Relaxed point defects in SbNa3Sr2O6 (Fddd)

Each is one defect in a periodic cell, named by the atoms that it adds and removes. Nearby atoms may have rearranged, and its site needn't be the most stable one. Unless it was free, the lattice is the bulk crystal's, which may come from another functional.

One O vacancy (Na18O35Sb6Sr12, charge +2), loosely relaxed in r2SCAN:
71
Lattice="0 9.8023 0 10.1716 4.9012 0 0 4.9012 -10.3833" pbc="T T T"
Na 9.107 13.528 -9.764
Sr 2.531 8.576 -9.502
Na 2.571 13.396 -9.495
Sr 5.9 13.482 -9.473
Sr 9.248 18.375 -9.542
Na 5.904 8.571 -9.386
O 9.112 15.895 -9.257
O 2.255 6.086 -9.175
O 2.756 11.025 -9.209
O 5.664 10.955 -9.199
O 9.665 11.237 -9.153
O 6.197 15.968 -9.23
Sb 0.849 5.865 -7.79
Na 4.28 6.206 -7.786
O 7.663 8.127 -7.782
Sb 4.21 11.007 -7.768
Na 7.591 11.108 -7.786
Na 0.846 11.314 -7.787
O 4.205 13.03 -7.791
O 0.848 13.736 -7.788
O 7.702 13.872 -7.836
Sb 7.657 15.904 -7.807
O 4.162 8.975 -7.734
O 6.204 6.053 -6.374
O 2.199 6.337 -6.422
O 9.615 10.984 -6.402
O 9.111 15.921 -6.366
O 2.755 10.996 -6.316
O 5.669 11.066 -6.342
Na 5.96 13.469 -6.186
Na 9.299 8.491 -6.079
Sr 5.966 8.58 -6.102
Sr 9.337 13.475 -6.071
Sr 2.618 13.475 -6.031
Na 2.749 8.63 -5.812
Sr 7.624 6.127 -4.305
Na 0.87 11.035 -4.256
Sr 4.264 11.05 -4.264
Sr 0.846 6.127 -4.243
Na 7.602 11.027 -4.198
Na 4.277 6.117 -4.14
O 4.468 8.53 -4.052
O 0.641 8.621 -4.058
O 7.916 13.432 -4.104
O 1.099 3.646 -4.036
O 7.388 8.621 -4.038
O 3.999 13.542 -3.988
Sb 2.528 3.682 -2.568
O 2.531 5.693 -2.565
O 5.932 6.56 -2.597
Na 2.552 8.577 -2.562
Sb 5.934 8.572 -2.598
Na 9.317 8.573 -2.628
O 5.936 10.584 -2.598
O 2.547 11.474 -2.582
O 9.322 11.475 -2.607
Na 5.932 13.501 -2.595
Sb 9.34 13.485 -2.618
O 9.337 15.496 -2.623
O 0.598 8.543 -1.151
O 4.481 8.618 -1.156
O 7.867 13.542 -1.199
O 3.953 3.625 -1.085
O 1.053 3.715 -1.129
Na 7.585 6.116 -1.05
O 7.398 8.527 -1.142
Na 4.27 11.021 -0.995
Sr 0.85 1.223 -0.945
Na 0.825 6.129 -0.932
Sr 4.245 6.125 -0.885
Sr 7.604 11.049 -0.926

One O vacancy (Na18O35Sb6Sr12, charge +1, atomic moments summing to 0.6 μB), loosely relaxed in r2SCAN:
71
Lattice="0 9.8023 0 10.1716 4.9012 0 0 4.9012 -10.3833" pbc="T T T"
Na 9.139 13.477 -9.718
Sr 2.513 8.567 -9.476
Sr 5.902 13.478 -9.472
Sr 9.275 18.405 -9.523
Na 5.903 8.568 -9.398
Na 2.555 13.464 -9.447
O 9.113 15.886 -9.252
O 2.324 6.071 -9.24
O 2.754 11.044 -9.207
O 5.658 10.957 -9.202
O 9.554 11.125 -9.249
O 6.196 15.96 -9.234
O 0.846 4.09 -7.786
Sb 0.848 6.073 -7.789
Na 4.263 6.18 -7.784
O 7.648 8.125 -7.797
Sb 4.208 11.009 -7.767
Na 7.603 11.081 -7.791
Na 0.846 11.322 -7.786
O 4.218 13.028 -7.778
O 7.691 13.875 -7.83
Sb 7.657 15.907 -7.808
O 4.177 8.977 -7.743
O 6.208 6.056 -6.373
O 9.112 15.942 -6.368
O 2.311 6.224 -6.325
O 2.756 10.985 -6.32
O 9.543 10.972 -6.337
O 5.669 11.059 -6.34
Na 5.964 13.469 -6.174
Sr 5.966 8.576 -6.101
Na 9.305 8.562 -6.128
Sr 2.592 13.503 -6.05
Sr 9.356 13.467 -6.098
Na 2.736 8.576 -5.855
Sr 0.84 6.112 -4.262
Sr 7.63 6.125 -4.307
Na 0.875 11.035 -4.261
Sr 4.256 11.05 -4.265
Na 4.242 6.117 -4.174
Na 7.627 11.02 -4.237
O 0.641 8.614 -4.062
O 7.914 13.433 -4.105
O 1.096 3.634 -4.024
O 4.473 8.529 -4.049
O 7.385 8.614 -4.032
O 4.001 13.536 -3.987
Sb 2.53 3.678 -2.567
O 2.526 5.691 -2.559
O 5.934 6.555 -2.595
Na 2.549 8.563 -2.569
Sb 5.935 8.572 -2.594
Na 9.32 8.56 -2.621
O 5.934 10.584 -2.594
O 2.548 11.47 -2.582
O 9.317 11.469 -2.609
Na 5.933 13.507 -2.594
Sb 9.339 13.479 -2.622
O 9.344 15.492 -2.633
O 0.6 8.531 -1.165
O 4.482 8.614 -1.156
O 7.869 13.535 -1.202
O 3.954 3.631 -1.086
O 1.056 3.71 -1.128
O 7.397 8.527 -1.139
Na 7.626 6.117 -1.016
Na 4.234 11.022 -0.956
Sr 0.854 1.208 -0.928
Na 0.82 6.128 -0.931
Sr 4.237 6.125 -0.883
Sr 7.611 11.049 -0.923

One Sr vacancy (Na18O36Sb6Sr11, charge -2), loosely relaxed in r2SCAN:
71
Lattice="0 9.8023 0 10.1716 4.9012 0 0 4.9012 -10.3833" pbc="T T T"
Sr 2.542 8.585 -9.49
Sr 9.332 18.374 -9.49
Na 5.937 8.578 -9.412
Na 2.54 13.47 -9.425
Sr 5.935 13.48 -9.449
Na 9.34 13.49 -9.428
O 2.293 6.084 -9.312
O 9.574 11.073 -9.312
O 5.703 10.999 -9.185
O 2.818 11.085 -9.208
O 9.058 15.873 -9.205
O 6.168 15.959 -9.183
Sb 0.849 6.127 -7.82
Na 4.241 6.089 -7.813
O 7.639 8.126 -7.765
O 0.838 8.164 -7.83
O 4.233 9.029 -7.765
Na 0.851 11.029 -7.766
Na 7.628 11.068 -7.812
O 0.864 13.893 -7.83
Sb 4.226 11.053 -7.747
O 4.235 13.073 -7.739
O 7.64 13.883 -7.743
Sb 7.646 15.904 -7.748
O 2.362 6.193 -6.501
O 9.509 10.958 -6.5
O 6.183 6.08 -6.322
O 2.776 11.013 -6.325
O 5.688 11.072 -6.318
O 9.098 15.94 -6.328
Na 2.488 8.482 -6.103
Sr 5.935 8.576 -6.085
Na 9.379 8.668 -6.11
Na 5.94 13.476 -6.065
Sr 9.4 13.344 -6.01
Sr 2.473 13.609 -6.008
Na 4.108 6.138 -4.264
Sr 7.666 6.132 -4.269
Sr 4.206 11.023 -4.267
Na 7.764 11.016 -4.259
Na 0.852 11.029 -4.215
O 1.12 3.517 -4.012
O 4.484 8.517 -4.036
O 7.385 8.639 -4.036
O 0.578 8.741 -4.013
O 7.836 13.429 -4.04
O 4.04 13.528 -4.042
Na 2.422 8.198 -2.741
Na 9.447 8.96 -2.74
Sb 2.546 3.711 -2.611
O 2.618 5.695 -2.569
O 5.951 6.568 -2.591
Sb 5.935 8.58 -2.588
O 5.919 10.591 -2.588
O 2.591 11.494 -2.558
O 9.258 11.459 -2.564
Sb 9.328 13.441 -2.607
Na 5.935 13.476 -2.598
O 9.28 15.461 -2.558
O 1.099 3.755 -1.15
Na 0.853 6.127 -1.235
O 4.028 3.633 -1.134
O 0.606 8.501 -1.146
O 4.492 8.601 -1.139
O 7.377 8.556 -1.138
O 7.845 13.525 -1.13
Sr 0.848 1.228 -0.97
Na 7.681 6.157 -0.96
Na 4.181 11.002 -0.958
Sr 4.279 6.106 -0.885
Sr 7.594 11.05 -0.882

One Sr vacancy (Na18O36Sb6Sr11, charge -1, atomic moments summing to 0.9 μB), loosely relaxed in r2SCAN:
71
Lattice="0 9.8023 0 10.1716 4.9012 0 0 4.9012 -10.3833" pbc="T T T"
Sr 2.54 8.603 -9.484
Sr 9.332 18.358 -9.483
Na 5.939 8.578 -9.394
Na 2.541 13.467 -9.425
Sr 5.937 13.48 -9.447
Na 9.335 13.492 -9.43
O 2.295 6.09 -9.297
O 9.572 11.069 -9.305
O 5.7 10.999 -9.189
O 2.811 11.091 -9.207
O 9.063 15.87 -9.205
O 6.173 15.96 -9.185
Sb 0.842 6.127 -7.836
Na 4.262 6.091 -7.806
O 0.834 8.15 -7.827
O 7.645 8.125 -7.763
O 4.227 9.029 -7.763
Na 0.85 11.027 -7.774
Sb 4.225 11.053 -7.75
Na 7.612 11.064 -7.809
O 0.864 13.907 -7.825
O 4.23 13.074 -7.741
O 7.646 13.883 -7.743
Sb 7.649 15.904 -7.747
O 2.352 6.202 -6.505
O 9.514 10.954 -6.501
O 6.186 6.077 -6.324
O 2.769 11.018 -6.326
O 5.686 11.074 -6.325
O 9.106 15.939 -6.325
Na 2.504 8.504 -6.113
Sr 5.935 8.576 -6.087
Na 9.361 8.653 -6.114
Na 5.941 13.473 -6.078
Sr 9.385 13.357 -6.024
Sr 2.488 13.598 -6.025
Sr 7.649 6.134 -4.281
Na 0.855 11.028 -4.263
Sr 4.222 11.021 -4.282
Na 4.132 6.14 -4.242
Na 7.734 11.017 -4.245
O 1.121 3.512 -4.003
O 4.487 8.518 -4.032
O 7.384 8.637 -4.032
O 0.581 8.744 -4.001
O 7.853 13.426 -4.034
O 4.022 13.532 -4.036
Na 2.441 8.206 -2.728
Na 9.432 8.951 -2.732
Sb 2.559 3.726 -2.595
O 2.603 5.706 -2.572
O 5.953 6.564 -2.585
Sb 5.936 8.579 -2.584
O 5.919 10.593 -2.586
O 9.268 11.45 -2.572
O 2.575 11.507 -2.581
Sb 9.315 13.43 -2.594
Na 5.934 13.476 -2.605
O 9.298 15.451 -2.577
O 1.102 3.747 -1.157
Na 0.85 6.126 -1.193
O 0.598 8.504 -1.154
O 4.023 3.629 -1.14
O 4.487 8.604 -1.138
O 7.384 8.551 -1.137
O 7.851 13.523 -1.141
Sr 0.855 1.223 -0.967
Na 7.68 6.162 -0.962
Na 4.192 10.995 -0.966
Sr 4.282 6.119 -0.873
Sr 7.59 11.034 -0.871

One Sb vacancy (Na18O36Sb5Sr12, charge -5), relaxed in r2SCAN:
71
Lattice="0 9.8023 0 10.1716 4.9012 0 0 4.9012 -10.3833" pbc="T T T"
O 2.776 5.983 -9.663
O 9.092 11.176 -9.661
Sr 5.933 13.482 -9.489
Sr 2.482 8.37 -9.353
Na 5.94 8.58 -9.42
Na 9.362 13.44 -9.363
Na 2.503 13.518 -9.359
Sr 9.387 18.593 -9.35
O 2.855 11.043 -9.265
O 9.016 15.919 -9.265
O 5.679 10.992 -9.22
O 6.192 15.97 -9.22
Na 4.171 6.131 -7.789
O 7.596 8.151 -7.792
O 0.847 8.768 -7.79
O 4.275 9.006 -7.794
Na 0.847 11.03 -7.787
Sb 4.223 11.029 -7.787
Na 7.695 11.03 -7.784
O 4.275 13.051 -7.78
O 0.847 13.291 -7.786
O 7.595 13.908 -7.781
Sb 7.646 15.931 -7.788
O 6.191 6.09 -6.354
O 5.679 11.066 -6.354
O 2.855 11.014 -6.309
O 9.015 15.943 -6.309
Na 2.501 8.542 -6.218
Na 9.363 8.615 -6.212
Sr 9.387 13.269 -6.225
Na 5.937 13.481 -6.152
Sr 2.482 13.691 -6.225
Sr 5.933 8.578 -6.084
O 2.777 6.274 -5.914
O 9.095 10.883 -5.912
Sr 0.85 6.131 -4.469
Sr 7.634 6.078 -4.306
Na 0.85 11.031 -4.297
Sr 4.236 11.081 -4.307
Na 4.185 6.151 -4.24
Na 7.687 11.005 -4.239
O 1.102 3.649 -4.039
O 0.595 8.612 -4.039
O 4.498 8.596 -4.009
O 7.369 8.563 -4.009
O 7.847 13.445 -4.005
O 4.022 13.514 -4.006
Sb 2.537 3.678 -2.597
O 2.508 5.698 -2.55
O 5.933 6.545 -2.596
Na 2.516 8.581 -2.597
Sb 5.933 8.579 -2.595
Na 9.353 8.584 -2.598
O 5.935 10.614 -2.596
O 2.507 11.459 -2.643
Na 5.933 13.478 -2.597
Sb 9.332 13.48 -2.595
O 9.362 15.501 -2.641
O 9.364 11.459 -2.549
O 4.022 3.642 -1.188
O 1.101 3.708 -1.154
O 0.596 8.547 -1.152
O 4.497 8.562 -1.182
O 7.37 8.595 -1.182
O 7.846 13.515 -1.186
Na 4.181 11.005 -0.954
Na 0.853 6.128 -0.894
Sr 4.236 6.076 -0.884
Na 7.683 6.154 -0.95
Sr 7.634 11.08 -0.883
Sr 0.847 1.227 -0.722

One Sb vacancy (Na18O36Sb5Sr12, charge -4, atomic moments summing to 0.8 μB), relaxed in r2SCAN:
71
Lattice="0 9.8023 0 10.1716 4.9012 0 0 4.9012 -10.3833" pbc="T T T"
O 2.767 5.985 -9.64
O 9.1 11.176 -9.639
Sr 5.934 13.482 -9.492
Sr 2.51 8.392 -9.384
Na 5.938 8.58 -9.417
Na 2.519 13.507 -9.375
Na 9.353 13.453 -9.375
Sr 9.358 18.572 -9.385
O 2.835 11.039 -9.256
O 9.035 15.923 -9.256
O 5.673 10.99 -9.223
O 6.196 15.972 -9.221
Na 4.199 6.13 -7.787
O 7.605 8.152 -7.79
O 0.85 8.737 -7.786
O 4.266 9.007 -7.792
Na 0.847 11.03 -7.786
Sb 4.223 11.029 -7.788
Na 7.667 11.031 -7.787
O 4.266 13.051 -7.783
O 0.848 13.323 -7.789
O 7.605 13.909 -7.784
Sb 7.647 15.931 -7.787
O 6.197 6.089 -6.353
O 5.673 11.069 -6.353
O 2.836 11.019 -6.318
O 9.034 15.94 -6.318
Na 2.519 8.552 -6.199
Na 9.351 8.606 -6.199
Sr 9.359 13.292 -6.191
Na 5.937 13.481 -6.157
Sr 2.51 13.669 -6.192
Sr 5.934 8.578 -6.082
O 2.768 6.273 -5.935
O 9.1 10.886 -5.935
Sr 0.849 6.129 -4.446
Sr 7.637 6.086 -4.3
Na 0.851 11.03 -4.282
Sr 4.234 11.072 -4.301
Na 4.19 6.154 -4.243
Na 7.679 11.001 -4.242
O 1.099 3.647 -4.043
O 0.597 8.611 -4.042
O 4.495 8.588 -4.012
O 7.372 8.57 -4.013
O 7.855 13.442 -4.011
O 4.014 13.515 -4.012
Sb 2.535 3.677 -2.597
O 2.508 5.696 -2.562
O 5.933 6.546 -2.596
Na 2.52 8.58 -2.597
Sb 5.934 8.579 -2.595
Na 9.348 8.583 -2.597
O 5.934 10.612 -2.595
O 2.507 11.46 -2.631
O 9.362 11.46 -2.559
Na 5.932 13.478 -2.597
Sb 9.334 13.48 -2.595
O 9.362 15.499 -2.631
O 4.013 3.64 -1.181
O 1.099 3.708 -1.15
O 4.494 8.569 -1.179
O 7.373 8.588 -1.178
O 7.854 13.517 -1.18
O 0.598 8.546 -1.148
Na 0.853 6.127 -0.911
Sr 4.233 6.085 -0.89
Na 7.677 6.157 -0.947
Na 4.187 11.002 -0.949
Sr 7.636 11.072 -0.889
Sr 0.847 1.227 -0.746

One interstitial O atom (Na18O37Sb6Sr12, charge -2), loosely relaxed in r2SCAN:
73
Lattice="0 9.8023 0 10.1716 4.9012 0 0 4.9012 -10.3833" pbc="T T T"
O 6.913 9.893 -10.242
Sr 8.939 18.582 -9.684
Na 9.346 13.473 -9.49
Sr 2.539 8.634 -9.421
Na 2.453 13.424 -9.416
Sr 5.859 13.542 -9.442
O 2.36 6.061 -9.259
O 9.658 11.136 -9.268
Na 5.771 8.438 -9.203
O 6.154 15.984 -9.215
O 9.045 15.951 -9.232
O 2.672 11.113 -9.111
O 5.438 11.332 -8.869
Na 7.49 10.911 -8.168
O 0.792 4.083 -7.838
Sb 0.874 6.095 -7.836
O 0.889 8.11 -7.802
Na 0.733 11.309 -7.836
O 7.635 13.932 -7.833
Sb 7.625 15.943 -7.784
Na 4.214 5.932 -7.721
O 7.59 8.129 -7.698
O 4.119 9.114 -7.634
Sb 4.061 11.151 -7.597
O 4.1 13.235 -7.603
O 2.33 6.159 -6.392
O 9.621 10.953 -6.365
O 9.105 15.962 -6.368
O 6.182 6.067 -6.327
Na 9.26 8.628 -6.244
O 2.615 11.06 -6.179
Sr 9.349 13.44 -6.214
Na 2.464 8.583 -6.075
Sr 5.881 8.611 -6.062
O 5.546 11.113 -6.147
Na 5.952 13.44 -6.108
Sr 2.439 13.523 -5.992
Sr 0.978 6.089 -4.334
Sr 7.712 6.104 -4.334
Na 0.939 11.013 -4.278
Na 7.63 11.042 -4.292
O 0.752 8.54 -4.168
Sr 4.195 11.017 -4.157
O 7.982 13.392 -4.223
Na 4.326 6.084 -4.138
O 7.4 8.639 -4.053
O 4.485 8.518 -4.008
O 4.007 13.531 -3.959
O 1.111 3.648 -3.929
Sb 9.465 13.362 -2.757
O 6.015 6.564 -2.678
O 9.453 11.287 -2.745
O 9.463 15.396 -2.737
Sb 5.965 8.56 -2.592
Na 9.378 8.788 -2.635
O 5.945 10.579 -2.558
Sb 2.573 3.709 -2.498
O 2.65 5.719 -2.494
Na 2.674 8.251 -2.5
O 2.549 11.499 -2.518
Na 6.042 13.467 -2.489
O 8.04 13.223 -1.509
Na 7.854 6.278 -1.222
O 0.685 8.478 -1.247
O 7.431 8.538 -1.164
O 3.993 3.57 -1.07
O 1.082 3.736 -1.089
O 4.549 8.537 -1.146
Sr 0.88 1.158 -0.929
Na 0.975 6.171 -0.888
Na 4.249 11.03 -0.866
Sr 7.711 10.981 -0.924
Sr 4.748 5.892 -0.685

One interstitial O atom (Na18O37Sb6Sr12, charge -1, atomic moments summing to 0.9 μB), loosely relaxed in r2SCAN:
73
Lattice="0 9.8023 0 10.1716 4.9012 0 0 4.9012 -10.3833" pbc="T T T"
O 6.832 9.869 -10.27
Sr 9.065 18.53 -9.587
Sr 5.902 13.511 -9.454
Na 9.354 13.488 -9.45
Sr 2.529 8.611 -9.44
Na 2.49 13.44 -9.434
O 9.632 11.123 -9.255
O 2.352 6.066 -9.246
Na 5.748 8.376 -9.208
O 2.76 11.1 -9.171
O 9.066 15.946 -9.226
O 6.179 15.959 -9.208
O 5.571 11.213 -8.971
Na 7.577 10.93 -7.968
Sb 0.872 6.1 -7.825
O 0.883 8.113 -7.787
Na 0.789 11.246 -7.827
O 0.808 13.883 -7.839
O 7.651 13.92 -7.808
Sb 7.642 15.931 -7.773
Na 4.227 5.947 -7.737
O 7.611 8.13 -7.704
O 4.158 9.084 -7.682
Sb 4.146 11.111 -7.663
O 4.163 13.156 -7.672
O 2.321 6.148 -6.375
O 9.602 10.951 -6.369
O 9.116 15.959 -6.356
O 6.188 6.064 -6.33
O 2.683 11.036 -6.253
Na 9.3 8.596 -6.19
O 5.605 11.093 -6.21
Sr 9.356 13.45 -6.161
Na 2.489 8.588 -6.098
Sr 5.894 8.587 -6.055
Na 5.965 13.45 -6.119
Sr 2.482 13.501 -6.03
Sr 0.931 6.107 -4.315
Sr 7.691 6.118 -4.324
Na 0.919 11.013 -4.271
Na 7.627 11.039 -4.276
Na 4.293 6.1 -4.169
Sr 4.211 11.028 -4.204
O 0.714 8.567 -4.107
O 7.955 13.409 -4.15
O 1.102 3.659 -3.97
O 4.474 8.532 -4.015
O 7.398 8.64 -4.045
O 3.998 13.537 -3.984
O 5.986 6.571 -2.66
O 9.405 11.361 -2.682
Sb 9.42 13.404 -2.698
O 9.433 15.43 -2.696
Sb 5.95 8.575 -2.599
Na 9.363 8.749 -2.62
O 5.937 10.592 -2.568
O 2.538 11.491 -2.562
Sb 2.557 3.701 -2.529
O 2.62 5.719 -2.512
Na 2.624 8.334 -2.528
Na 6.004 13.473 -2.528
O 7.984 13.342 -1.383
Na 7.83 6.298 -1.204
O 0.639 8.503 -1.195
O 7.411 8.549 -1.163
O 3.987 3.575 -1.1
O 1.076 3.735 -1.112
O 4.526 8.556 -1.147
Sr 0.886 1.187 -0.921
Na 0.933 6.165 -0.906
Na 4.229 11.006 -0.911
Sr 7.683 11.006 -0.917
Sr 4.555 5.962 -0.768

One interstitial Na atom (Na19O36Sb6Sr12, charge +1), loosely relaxed in r2SCAN:
73
Lattice="0 9.8023 0 10.1716 4.9012 0 0 4.9012 -10.3833" pbc="T T T"
Sr 2.263 8.866 -9.484
Na 6.376 8.906 -9.546
Sr 5.984 13.501 -9.525
Sr 9.45 18.362 -9.471
Na 4.425 7.298 -9.411
Na 9.298 13.443 -9.417
Na 2.632 13.521 -9.433
O 5.776 11.073 -9.261
O 2.854 11.21 -9.258
O 2.427 6.189 -9.187
O 9.666 11.07 -9.207
O 9.163 15.86 -9.238
O 6.251 15.964 -9.225
O 4.291 9.044 -7.979
Sb 0.935 6.132 -7.761
O 7.71 8.13 -7.806
Sb 4.315 11.067 -7.835
Na 7.726 11.123 -7.763
O 0.955 13.917 -7.794
O 7.684 13.893 -7.794
Sb 7.712 15.913 -7.794
O 0.89 8.138 -7.715
Na 0.881 11.168 -7.733
O 4.316 13.097 -7.744
Na 4.294 5.657 -7.502
O 6.25 6.061 -6.367
O 2.862 10.946 -6.412
O 5.744 11.048 -6.388
O 9.15 15.975 -6.35
O 2.375 6.127 -6.305
O 9.64 10.974 -6.338
Na 2.638 8.546 -6.195
Sr 5.945 8.55 -6.174
Na 9.329 8.607 -6.121
Na 6.055 13.425 -6.124
Sr 9.377 13.484 -6.064
Sr 2.54 13.406 -6.038
Sr 0.882 6.129 -4.275
Sr 7.666 6.133 -4.306
Sr 4.278 11.013 -4.348
Na 4.249 6.113 -4.217
Na 0.842 11.004 -4.201
Na 7.679 11.017 -4.233
O 4.507 8.526 -4.087
O 7.405 8.617 -4.096
O 1.099 3.629 -4.035
O 0.619 8.626 -4.015
O 7.885 13.445 -4.015
O 4.022 13.503 -3.987
Sb 5.968 8.568 -2.651
O 2.54 11.434 -2.654
Sb 2.541 3.647 -2.589
O 2.571 5.662 -2.565
O 5.961 6.552 -2.628
Na 2.559 8.558 -2.634
Na 9.337 8.555 -2.621
O 5.974 10.591 -2.643
O 9.345 11.484 -2.59
Na 5.962 13.461 -2.606
Sb 9.341 13.497 -2.579
O 9.348 15.509 -2.574
O 1.05 3.709 -1.191
O 0.642 8.544 -1.159
O 7.411 8.538 -1.2
O 4.512 8.611 -1.203
Na 4.209 10.896 -1.248
O 3.938 3.548 -1.057
O 7.888 13.548 -1.098
Na 0.855 6.182 -1.029
Na 7.681 6.184 -1.015
Sr 0.905 1.224 -0.881
Sr 4.293 6.11 -0.928
Sr 7.671 11.022 -0.918

One interstitial Sr atom (Na18O36Sb6Sr13, charge +2), loosely relaxed in r2SCAN:
73
Lattice="0 9.8023 0 10.1716 4.9012 0 0 4.9012 -10.3833" pbc="T T T"
Sr 6.02 8.594 -9.712
Na 8.887 13.015 -9.579
Na 3.067 7.955 -9.504
Sr 5.913 13.499 -9.494
Sr 9.489 18.341 -9.498
Sr 1.047 9.747 -9.356
Na 2.639 13.458 -9.346
O 6.263 15.957 -9.274
O 2.368 5.893 -9.199
O 5.775 11.018 -9.237
O 9.647 10.955 -9.203
O 2.873 11.187 -9.208
O 9.179 15.864 -9.228
O 7.672 8.122 -7.856
O 4.308 9.011 -7.904
Sb 0.944 6.04 -7.775
O 0.972 8.039 -7.846
Sb 4.316 11.024 -7.775
O 7.712 13.886 -7.835
Sb 7.691 15.89 -7.799
Na 4.303 5.952 -7.733
Na 7.707 10.942 -7.728
O 4.345 13.04 -7.724
O 0.91 13.821 -7.661
Na 0.91 11.609 -7.276
O 6.243 6.043 -6.394
O 5.773 11.005 -6.357
O 9.124 15.963 -6.373
O 2.396 6.141 -6.344
Na 2.647 8.535 -6.279
O 2.872 10.959 -6.342
O 9.653 10.972 -6.348
Na 6.09 13.413 -6.155
Sr 5.953 8.52 -6.095
Na 9.268 8.641 -6.1
Sr 9.437 13.455 -6.12
Sr 2.735 13.524 -5.983
Sr 0.94 6.1 -4.334
Sr 7.694 6.1 -4.32
Sr 4.346 10.989 -4.287
Na 7.72 11.004 -4.254
Na 4.324 6.122 -4.192
O 7.483 8.583 -4.055
Na 0.97 11.001 -4.139
O 7.956 13.439 -4.065
O 1.223 3.588 -3.971
O 4.58 8.502 -4.044
O 0.684 8.617 -4.05
O 4.139 13.472 -3.972
Na 2.649 8.691 -2.651
O 9.4 11.477 -2.651
Na 6.045 13.456 -2.68
Sb 2.686 3.636 -2.551
O 2.667 5.644 -2.627
O 6.011 6.519 -2.6
Na 9.432 8.437 -2.644
Sb 6.03 8.529 -2.612
O 6.059 10.543 -2.601
Sb 9.395 13.493 -2.632
O 9.401 15.504 -2.59
O 2.67 11.425 -2.537
Na 1.013 6.351 -1.355
O 0.672 8.544 -1.19
O 4.573 8.6 -1.185
O 4.153 3.599 -1.092
O 1.254 3.734 -1.07
Na 7.694 6.087 -1.076
O 7.495 8.454 -1.128
O 7.922 13.489 -1.139
Na 4.356 10.927 -1.037
Sr 7.787 10.922 -0.967
Sr 0.961 1.217 -0.86
Sr 4.266 6.152 -0.913

One interstitial Sb atom (Na18O36Sb7Sr12, charge +5), loosely relaxed in r2SCAN:
73
Lattice="0 9.8023 0 10.1716 4.9012 0 0 4.9012 -10.3833" pbc="T T T"
Sr 9.498 18.218 -9.763
Na 2.666 13.42 -9.655
Sr 2.533 8.578 -9.498
Na 5.898 8.698 -9.484
Sr 5.834 13.555 -9.503
Na 9.325 13.683 -9.54
O 8.997 15.923 -9.288
O 6.149 16.065 -9.261
O 2.003 5.821 -9.226
O 2.693 11.082 -9.23
O 5.592 11.065 -9.243
O 9.244 10.569 -8.591
O 0.689 8.086 -7.928
O 7.626 8.333 -7.925
Na 7.292 11.609 -7.921
O 7.595 13.87 -7.881
Sb 7.573 15.857 -7.875
Na 4.225 6.073 -7.817
O 4.151 9.042 -7.8
Na 0.834 11.086 -7.81
Sb 4.161 11.058 -7.801
O 4.186 13.084 -7.805
Sb 0.855 6.181 -7.725
O 0.459 3.928 -7.211
Sb 8.821 9.375 -6.839
O 6.164 6.113 -6.451
O 8.988 15.972 -6.5
O 2.236 6.199 -6.368
O 5.683 11.057 -6.398
O 2.738 11.022 -6.301
Na 2.444 8.641 -6.163
Sr 5.73 8.539 -6.133
O 9.454 11.079 -6.137
Na 5.906 13.511 -6.104
Sr 9.304 13.58 -6.111
Sr 2.655 13.52 -6.021
Na 10.04 7.461 -5.138
O 8.163 8.82 -5.138
Sr 7.541 6.149 -4.365
Sr 4.322 11.11 -4.316
Na 7.675 11.119 -4.296
Sr 0.884 6.09 -4.188
Na 4.219 6.116 -4.174
O 0.639 8.553 -4.155
Na 1.296 10.679 -4.108
O 7.859 13.503 -4.108
O 4.502 8.536 -4.017
O 4.087 13.565 -4.001
O 1.234 3.624 -3.95
O 9.413 15.56 -2.837
O 6.012 10.489 -2.72
Sb 9.352 13.518 -2.719
O 2.597 5.709 -2.56
O 5.915 6.633 -2.637
Na 2.528 8.416 -2.615
O 9.317 11.5 -2.611
Na 5.976 13.584 -2.611
Sb 2.641 3.69 -2.546
Na 9.418 8.725 -2.547
O 2.671 11.472 -2.518
Sb 5.702 8.581 -2.441
O 0.666 8.603 -1.315
O 7.328 8.553 -1.269
O 7.959 13.628 -1.234
O 4.07 3.641 -1.096
O 1.121 3.728 -1.131
Na 7.601 6.132 -1.117
O 4.319 8.667 -1.076
Sr 0.854 1.263 -1.05
Na 0.913 6.104 -0.998
Na 4.298 11.114 -0.979
Sr 7.573 11.124 -0.993
Sr 4.232 6.082 -0.853
